Relaxed structures: PbTiO3/K0.5Ag0.5Ta0.75Sb0.25O3 on PrScO3(001)

Each layer is strained to the substrate's lattice, and an alloy is one ordered cell. In a superlattice, the layers' middles were held while the interfaces relaxed.

A superlattice of the two layers (Ag6K5O72Pb13Sb3Ta8Ti13), relaxed in r2SCAN:
120
Lattice="5.708 0 0 0 5.708 0 0.0006 -0.0001 46.6955" pbc="T T T"
O 4.34 1.427 0.006
O 4.341 4.28 0.006
Ta 5.591 0 0.07
Ti 2.654 2.854 0.088
O 0.04 0 1.996
K 2.824 0 1.979
O 2.859 2.854 1.982
Ag 5.603 2.854 1.984
O 4.287 1.426 3.942
Sb 2.846 2.854 3.936
O 4.287 4.282 3.942
Ta 5.707 0 3.965
O 1.419 1.429 3.967
O 1.418 4.279 3.966
K 2.855 0 5.913
O 5.702 0 5.917
O 2.868 2.854 5.905
Ag 5.707 2.854 5.912
Ta 0 0 7.872
O 1.428 1.427 7.87
O 4.281 1.427 7.874
Ta 2.854 2.854 7.872
O 1.428 4.281 7.87
O 4.281 4.281 7.875
O 0.003 0 9.84
K 2.854 0 9.839
Ag 0 2.854 9.834
O 2.85 2.854 9.842
Ta 0 0 11.808
O 1.423 1.43 11.811
O 4.286 1.43 11.806
Sb 2.854 2.854 11.808
O 1.423 4.278 11.811
O 4.286 4.278 11.805
K 2.855 0 13.778
O 5.705 0 13.777
Ag 0.001 2.854 13.783
O 2.859 2.854 13.774
Ta 0.097 0 15.741
O 1.41 1.423 15.739
O 4.264 1.431 15.743
Ta 2.958 2.854 15.738
O 1.41 4.285 15.739
O 4.264 4.277 15.743
K 2.892 0 17.702
O 5.684 0 17.703
Ag 0.03 2.854 17.697
O 2.818 2.854 17.706
Ta 0.044 0 19.671
O 1.413 1.423 19.657
O 4.257 1.417 19.676
Sb 2.864 2.854 19.665
O 1.413 4.284 19.656
O 4.257 4.291 19.676
O 5.603 0 21.62
O 2.792 2.854 21.607
Ag 0.114 2.854 21.748
Pb 3.098 0 21.78
Ti 3.024 2.854 23.543
Ti 0.214 0 23.564
O 1.367 1.413 23.559
O 4.182 1.415 23.561
O 1.368 4.295 23.559
O 4.183 4.292 23.561
Pb 0.32 2.854 25.447
Pb 3.176 0 25.507
O 5.604 0 25.491
O 2.713 2.854 25.475
Ti 0.172 0 27.429
O 4.197 1.419 27.379
Ti 3.056 2.854 27.414
O 4.198 4.288 27.379
O 1.344 1.425 27.473
O 1.345 4.283 27.473
Pb 3.036 0 29.35
O 2.868 2.854 29.348
O 5.517 0 29.352
Pb 0.257 2.854 29.36
O 1.427 1.427 31.147
O 1.428 4.281 31.147
Ti 0.001 0 31.282
Ti 2.855 2.854 31.282
O 4.281 1.427 31.417
O 4.282 4.281 31.417
O 0.168 0 33.209
Pb 2.896 0 33.209
O 2.687 2.854 33.209
Pb 5.668 2.854 33.209
O 4.281 1.427 35
O 4.282 4.281 35
Ti 0.001 0 35.135
Ti 2.855 2.854 35.135
O 1.427 1.427 35.271
O 1.428 4.281 35.271
Pb 2.814 0 37.062
O 5.541 0 37.062
Pb 0.042 2.854 37.062
O 3.022 2.854 37.062
O 1.508 1.433 38.9
O 1.509 4.275 38.9
Ti 5.525 0 38.988
Ti 2.713 2.854 38.981
O 4.356 1.423 39.065
O 4.356 4.284 39.065
O 0.176 0 40.924
Pb 2.564 0 40.923
O 2.942 2.854 40.924
Pb 5.382 2.854 40.924
Ti 5.534 0 42.828
O 4.37 1.425 42.836
O 4.371 4.283 42.836
O 1.524 1.412 42.869
Ti 2.658 2.854 42.875
O 1.524 4.296 42.869
O 0.125 0 44.767
Pb 2.586 0 44.753
O 2.978 2.854 44.797
Pb 5.38 2.854 44.805
O 1.476 1.426 46.679
O 1.476 4.282 46.679
